Relaxed structures from a DFT study of the reaction Ru(chd)* → Ru* + chd* on Al-terminated RuAl(100) precovered with 9.3 Al per nm²

They can include metastable forms and reference structures, such as a clean host or a free molecule. Learned potentials proposed many of the starting structures, and made any amorphous part.

A slab (Al58Ru36), relaxed in rev-vdW-DF2 with the first 48 atoms held:
94
Lattice="10.7907 0 0 -4.1503 9.9606 0 0 0 30" pbc="T T F"
Al 0 0 6
Al 4.15 0.83 6
Al 8.3 1.66 6
Al 1.66 2.49 6
Al 5.81 3.32 6
Al -0.83 4.15 6
Al 3.32 4.98 6
Al 7.471 5.81 6
Al 0.83 6.64 6
Al 4.98 7.471 6
Al -1.66 8.3 6
Al 2.49 9.131 6
Ru 2.075 0.415 7.496
Ru 6.225 1.245 7.496
Ru -0.415 2.075 7.496
Ru 3.735 2.905 7.496
Ru 7.886 3.735 7.496
Ru 1.245 4.565 7.496
Ru 5.395 5.395 7.496
Ru -1.245 6.225 7.496
Ru 2.905 7.056 7.496
Ru 7.055 7.886 7.496
Ru 0.415 8.716 7.496
Ru 4.565 9.546 7.496
Al 0 0 8.993
Al 4.15 0.83 8.993
Al 8.3 1.66 8.993
Al 1.66 2.49 8.993
Al 5.81 3.32 8.993
Al -0.83 4.15 8.993
Al 3.32 4.98 8.993
Al 7.471 5.81 8.993
Al 0.83 6.64 8.993
Al 4.98 7.471 8.993
Al -1.66 8.3 8.993
Al 2.49 9.131 8.993
Ru 2.075 0.415 10.489
Ru 6.225 1.245 10.489
Ru -0.415 2.075 10.489
Ru 3.735 2.905 10.489
Ru 7.886 3.735 10.489
Ru 1.245 4.565 10.489
Ru 5.395 5.395 10.489
Ru -1.245 6.225 10.489
Ru 2.905 7.056 10.489
Ru 7.055 7.886 10.489
Ru 0.415 8.716 10.489
Ru 4.565 9.546 10.489
Al 0.001 -0.001 11.969
Al 4.15 0.83 11.97
Al 8.3 1.66 11.969
Al 1.65 2.491 11.975
Al 5.803 3.325 11.973
Al -0.825 4.141 11.975
Al 3.313 4.985 11.976
Al 7.471 5.81 11.97
Al 0.837 6.636 11.976
Al 4.976 7.48 11.975
Al -1.653 8.296 11.973
Al 2.501 9.13 11.975
Ru 2.061 0.413 13.516
Ru 6.239 1.247 13.517
Ru -0.424 2.061 13.509
Ru 3.703 2.899 13.52
Ru 7.889 3.722 13.515
Ru 1.237 4.553 13.542
Ru 5.389 5.428 13.519
Ru -1.239 6.193 13.52
Ru 2.913 7.068 13.54
Ru 7.052 7.899 13.517
Ru 0.447 8.722 13.52
Ru 4.575 9.559 13.51
Al 4.15 0.83 14.784
Al 5.782 3.339 14.763
Al 3.325 4.977 14.811
Al 7.47 5.81 14.784
Al 0.825 6.644 14.811
Al -1.632 8.282 14.763
Al 10.769 0.015 14.879
Al 8.323 1.646 14.879
Al 1.604 2.464 14.877
Al -0.833 4.088 14.877
Al 4.982 7.532 14.877
Al 2.546 9.156 14.877
Al 2.165 0.289 16.699
Al 6.137 1.37 16.698
Al 3.693 2.887 16.685
Al 7.735 3.769 16.699
Al 1.294 4.64 16.735
Al 5.395 5.441 16.687
Al -1.246 6.179 16.686
Al 2.855 6.981 16.735
Al 7.205 7.853 16.698
Al 0.458 8.734 16.685
